Relaxed surfaces of Hf4CN3 (R-3m)

Miller indices refer to the conventional cell with roughly a = 3.2 Å, c = 31.5 Å. A slab's termination, or an adsorbate's site, needn't be the most stable one. Unless it was free, the lattice is the bulk crystal's, which may come from another functional.

A (01-18) slab (4 C, 16 Hf and 12 N atoms), relaxed in RPBE:
32
Lattice="3.2559 0 0 0 13.0232 0 0 0 21.9645" pbc="T T F"
N 0 0.072 7.526
N 0 3.255 7.515
N 0 6.431 7.483
C 0 9.791 7.469
Hf 1.628 8.159 7.612
Hf 1.628 11.376 7.637
Hf 1.628 1.643 7.683
Hf 1.628 4.882 7.673
N 1.628 11.419 9.747
N 1.628 1.632 9.768
N 1.628 4.869 9.768
C 1.628 8.138 9.778
Hf 0 0.012 9.906
Hf 0 3.243 9.914
Hf 0 6.541 9.89
Hf 0 9.742 9.872
Hf 1.628 1.615 12.058
Hf 1.628 4.908 12.092
Hf 1.628 8.109 12.075
Hf 1.628 11.407 12.05
N 0 3.231 12.217
C 0 6.512 12.187
N 0 9.781 12.197
N 0 13.018 12.196
Hf 0 3.274 14.327
Hf 0 9.768 14.291
Hf 0 13.007 14.281
N 1.628 1.555 14.438
Hf 0 6.491 14.353
N 1.628 11.395 14.45
C 1.628 4.859 14.496
N 1.628 8.219 14.482

A (01-18) slab with H added as an adsorbate (8 C, 1 H, 32 Hf and 24 N atoms), relaxed in RPBE with the first 32 atoms held:
65
Lattice="6.5119 0 0 0 13.0232 0 0 0 21.9645" pbc="T T F"
N 0 6.431 6.233
N 3.256 6.431 6.233
C 0 9.791 6.219
C 3.256 9.791 6.219
N 0 0.072 6.276
N 3.256 0.072 6.276
N 0 3.255 6.265
N 3.256 3.255 6.265
Hf 1.628 1.643 6.433
Hf 4.884 1.643 6.433
Hf 1.628 4.882 6.423
Hf 4.884 4.882 6.423
Hf 1.628 8.159 6.362
Hf 4.884 8.159 6.362
Hf 1.628 11.376 6.387
Hf 4.884 11.376 6.387
N 1.628 1.632 8.518
N 4.884 1.632 8.518
N 1.628 4.869 8.518
N 4.884 4.869 8.518
C 1.628 8.138 8.528
C 4.884 8.138 8.528
N 1.628 11.419 8.497
N 4.884 11.419 8.497
Hf 0 6.541 8.64
Hf 3.256 6.541 8.64
Hf 0 9.742 8.622
Hf 3.256 9.742 8.622
Hf 0 0.012 8.656
Hf 3.256 0.012 8.656
Hf 0 3.243 8.664
Hf 3.256 3.243 8.664
Hf 1.605 1.598 10.83
Hf 4.907 1.598 10.83
Hf 1.629 4.898 10.847
Hf 4.883 4.898 10.847
Hf 1.628 8.111 10.827
Hf 4.884 8.111 10.827
Hf 1.607 11.43 10.813
Hf 4.905 11.43 10.813
C 0 6.511 10.94
C 3.256 6.511 10.938
N 0 3.226 10.98
N 3.256 3.216 10.977
N 0 9.785 10.96
N 3.256 9.793 10.957
N 0 13.017 10.964
N 3.256 13.02 10.962
Hf 3.256 9.763 13.041
Hf 0 3.275 13.097
Hf 3.256 3.273 13.084
Hf 0 6.491 13.104
Hf 3.256 6.49 13.104
Hf 0 9.768 13.055
Hf 3.256 13.01 13.056
N 1.639 1.562 13.157
N 4.873 1.562 13.157
C 1.628 4.86 13.244
C 4.884 4.86 13.244
N 1.627 8.219 13.226
N 4.885 8.219 13.226
N 1.638 11.39 13.154
N 4.873 11.39 13.154
Hf 0 13.012 13.295
H 0 12.957 15.213

A (01-18) slab with Cl added as an adsorbate (8 C, 1 Cl, 32 Hf and 24 N atoms), relaxed in RPBE with the first 32 atoms held:
65
Lattice="6.5119 0 0 0 13.0232 0 0 0 21.9645" pbc="T T F"
N 0 6.431 6.233
N 3.256 6.431 6.233
C 0 9.791 6.219
C 3.256 9.791 6.219
N 0 0.072 6.276
N 3.256 0.072 6.276
N 0 3.255 6.265
N 3.256 3.255 6.265
Hf 1.628 1.643 6.433
Hf 4.884 1.643 6.433
Hf 1.628 4.882 6.423
Hf 4.884 4.882 6.423
Hf 1.628 8.159 6.362
Hf 4.884 8.159 6.362
Hf 1.628 11.376 6.387
Hf 4.884 11.376 6.387
N 1.628 1.632 8.518
N 4.884 1.632 8.518
N 1.628 4.869 8.518
N 4.884 4.869 8.518
C 1.628 8.138 8.528
C 4.884 8.138 8.528
N 1.628 11.419 8.497
N 4.884 11.419 8.497
Hf 0 6.541 8.64
Hf 3.256 6.541 8.64
Hf 0 9.742 8.622
Hf 3.256 9.742 8.622
Hf 0 0.012 8.656
Hf 3.256 0.012 8.656
Hf 0 3.243 8.664
Hf 3.256 3.243 8.664
Hf 1.609 1.602 10.827
Hf 4.902 1.602 10.827
Hf 1.629 4.898 10.847
Hf 4.883 4.898 10.847
Hf 1.628 8.11 10.827
Hf 4.884 8.11 10.827
Hf 1.612 11.425 10.809
Hf 4.9 11.425 10.809
C 0 6.51 10.94
C 3.256 6.51 10.938
N 0 3.225 10.979
N 3.256 3.215 10.977
N 0 9.784 10.96
N 3.256 9.791 10.957
N 0 13.016 11.001
N 3.256 13.019 10.96
Hf 3.256 9.762 13.043
N 1.641 1.564 13.139
N 4.871 1.564 13.139
Hf 0 3.275 13.095
Hf 3.256 3.271 13.085
Hf 0 6.49 13.105
Hf 3.256 6.488 13.105
Hf 0 9.765 13.054
N 1.641 11.386 13.14
N 4.871 11.386 13.14
Hf 3.256 13.008 13.051
C 1.628 4.859 13.242
C 4.884 4.859 13.242
N 1.627 8.218 13.225
N 4.885 8.218 13.225
Hf 0 13.013 13.286
Cl 0 12.971 15.764

A (01-18) slab with Hf6N6 beyond the crystal's formula (8 C, 38 Hf and 30 N atoms), relaxed in r2SCAN:
76
Lattice="3.2227 0 0 0 25.7749 0 0 0 24.1728" pbc="T T F"
N 0 6.253 7.515
Hf 1.611 7.762 7.542
N 0 16.312 7.488
N 0 19.365 7.5
C 0 22.634 7.547
N 0 0.053 7.64
N 0 3.137 7.635
N 0 13.364 7.563
Hf 1.611 14.615 7.565
Hf 1.611 17.842 7.628
Hf 1.611 21.05 7.639
Hf 1.611 4.703 7.74
Hf 1.611 24.197 7.749
Hf 1.611 1.583 7.797
Hf 0 12.802 9.547
C 1.611 8.018 9.706
Hf 0 9.656 9.654
N 1.611 11.291 9.736
N 1.611 14.518 9.708
N 1.611 17.751 9.737
N 1.611 4.742 9.846
Hf 0 6.43 9.85
Hf 0 16.167 9.799
C 1.611 20.986 9.815
N 1.611 1.598 9.899
Hf 0 19.398 9.858
Hf 0 22.566 9.912
N 1.611 24.205 9.892
Hf 0 0.025 9.983
Hf 0 3.155 9.996
N 0 9.711 11.893
N 0 12.893 11.864
Hf 1.611 8.038 11.975
Hf 1.611 11.292 12.008
Hf 1.611 14.467 12
N 0 16.055 12
C 0 6.44 12.086
Hf 1.611 17.722 12.072
C 0 19.328 12.086
Hf 1.611 20.934 12.1
Hf 1.611 1.589 12.165
Hf 1.611 4.843 12.198
N 0 22.601 12.173
Hf 1.611 24.188 12.173
N 0 3.17 12.28
N 0 25.762 12.309
Hf 0 9.726 14.177
Hf 0 12.855 14.19
Hf 0 6.451 14.323
N 1.611 8.139 14.327
N 1.611 11.282 14.274
N 1.611 14.451 14.28
Hf 0 16.089 14.26
Hf 0 19.258 14.315
N 1.611 1.59 14.437
C 1.611 17.669 14.357
N 1.611 20.905 14.436
Hf 0 22.488 14.373
Hf 0 3.225 14.519
C 1.611 4.862 14.467
N 1.611 24.138 14.465
Hf 0 0.078 14.626
Hf 1.611 8.178 16.433
Hf 1.611 11.298 16.376
Hf 1.611 14.459 16.424
N 0 9.743 16.538
N 0 12.827 16.533
Hf 1.611 17.605 16.534
Hf 1.611 20.813 16.545
Hf 1.611 5.118 16.63
C 0 16.021 16.626
Hf 1.611 24.041 16.608
N 0 25.291 16.609
N 0 6.627 16.658
N 0 19.29 16.673
N 0 22.343 16.685

A (01-18) slab with Hf6N6 beyond the crystal's formula (8 C, 38 Hf and 30 N atoms), relaxed in r2SCAN:
76
Lattice="3.2227 0 0 0 25.7749 0 0 0 26.4513" pbc="T T F"
N 0 3.334 7.528
N 0 6.458 7.507
N 0 0.399 7.642
Hf 1.611 1.682 7.635
Hf 1.611 7.959 7.63
Hf 1.611 4.879 7.689
Hf 0 25.641 9.617
C 1.611 20.904 9.728
N 1.611 1.606 9.776
Hf 0 3.263 9.839
N 1.611 4.831 9.81
C 1.611 8.123 9.784
Hf 0 9.777 9.812
N 1.611 17.606 9.789
N 1.611 24.14 9.81
Hf 0 6.506 9.854
N 1.611 11.376 9.872
N 1.611 14.503 9.859
Hf 0 19.313 9.871
Hf 0 22.474 9.859
Hf 0 12.912 10.007
Hf 0 16.083 9.961
N 0 22.568 11.942
N 0 25.769 11.942
N 0 16.082 12.026
C 0 19.311 12.012
Hf 1.611 1.569 12.058
N 0 3.155 12.07
Hf 1.611 4.859 12.089
C 0 6.465 12.118
Hf 1.611 8.064 12.056
N 0 9.721 12.105
N 0 12.897 12.082
Hf 1.611 20.908 12.101
Hf 1.611 24.185 12.101
Hf 1.611 11.285 12.182
Hf 1.611 14.486 12.225
Hf 1.611 17.729 12.158
Hf 0 22.558 14.226
N 1.611 1.547 14.346
C 1.611 4.804 14.333
Hf 0 19.314 14.294
Hf 0 25.758 14.269
Hf 0 3.204 14.396
Hf 0 6.41 14.362
N 1.611 8.114 14.382
Hf 0 9.699 14.394
Hf 0 12.858 14.35
Hf 0 16.136 14.351
C 1.611 17.732 14.44
N 1.611 20.961 14.425
N 1.611 24.147 14.369
N 1.611 11.275 14.509
N 1.611 14.476 14.509
Hf 1.611 24.132 16.445
Hf 1.611 20.96 16.49
Hf 1.611 1.492 16.639
Hf 1.611 4.763 16.597
N 0 6.437 16.641
Hf 1.611 8.006 16.613
N 0 12.903 16.641
Hf 1.611 14.57 16.593
Hf 1.611 17.731 16.58
N 0 22.54 16.593
N 0 25.668 16.579
C 0 3.145 16.667
N 0 9.662 16.675
C 0 16.139 16.723
N 0 19.437 16.663
Hf 1.611 11.402 16.834
Hf 0 3.31 18.822
Hf 0 6.39 18.763
Hf 0 9.587 18.817
N 1.611 10.87 18.809
N 1.611 4.811 18.944
N 1.611 7.934 18.924

A (01-18) slab with Hf8N6 beyond the crystal's formula (8 C, 40 Hf and 30 N atoms), relaxed in r2SCAN:
78
Lattice="3.2227 0 0 0 25.7749 0 0 0 24.1728" pbc="T T F"
N 0 0.055 7.489
N 0 3.235 7.509
N 0 6.401 7.49
N 0 12.899 7.46
N 0 16.12 7.536
N 0 19.231 7.503
C 0 22.573 7.462
Hf 1.611 7.966 7.579
Hf 1.611 11.405 7.644
Hf 1.611 17.695 7.649
Hf 1.611 20.967 7.593
Hf 1.611 24.169 7.631
Hf 1.611 1.617 7.681
Hf 1.611 4.818 7.657
Hf 1.611 14.48 7.7
Hf 0 0.051 9.794
Hf 0 3.165 9.83
N 1.611 4.781 9.775
Hf 0 6.487 9.831
C 1.611 8.04 9.791
Hf 0 9.649 9.772
Hf 0 12.884 9.804
N 1.611 17.681 9.751
Hf 0 19.358 9.85
C 1.611 20.941 9.768
Hf 0 22.529 9.806
N 1.611 24.199 9.797
N 1.611 1.614 9.854
N 1.611 11.316 9.855
N 1.611 14.504 9.868
Hf 0 16.073 9.858
Hf 1.611 8.038 12.025
Hf 1.611 1.599 12.103
N 0 3.18 12.103
Hf 1.611 4.842 12.148
C 0 6.44 12.086
N 0 9.7 12.07
Hf 1.611 11.281 12.07
N 0 12.888 12.09
Hf 1.611 14.478 12.103
N 0 16.063 12.098
Hf 1.611 17.718 12.119
C 0 19.328 12.086
Hf 1.611 20.938 12.053
N 0 22.593 12.075
Hf 1.611 24.177 12.07
N 0 25.767 12.083
N 1.611 1.565 14.318
Hf 0 6.393 14.342
Hf 0 9.716 14.343
N 1.611 11.267 14.319
Hf 0 19.297 14.323
Hf 0 22.583 14.315
N 1.611 24.152 14.305
Hf 0 3.232 14.401
C 1.611 4.84 14.382
N 1.611 8.099 14.398
Hf 0 12.829 14.379
N 1.611 14.456 14.376
Hf 0 16.126 14.367
C 1.611 17.714 14.405
N 1.611 20.974 14.422
Hf 0 25.771 14.369
Hf 1.611 1.476 16.529
Hf 1.611 8.062 16.516
Hf 1.611 11.263 16.492
Hf 1.611 14.486 16.542
Hf 1.611 20.961 16.524
Hf 1.611 24.175 16.473
Hf 1.611 4.914 16.594
Hf 1.611 17.688 16.58
N 0 22.535 16.637
N 0 6.48 16.683
N 0 9.645 16.664
N 0 12.825 16.684
C 0 16.082 16.71
N 0 19.424 16.67
N 0 25.756 16.713
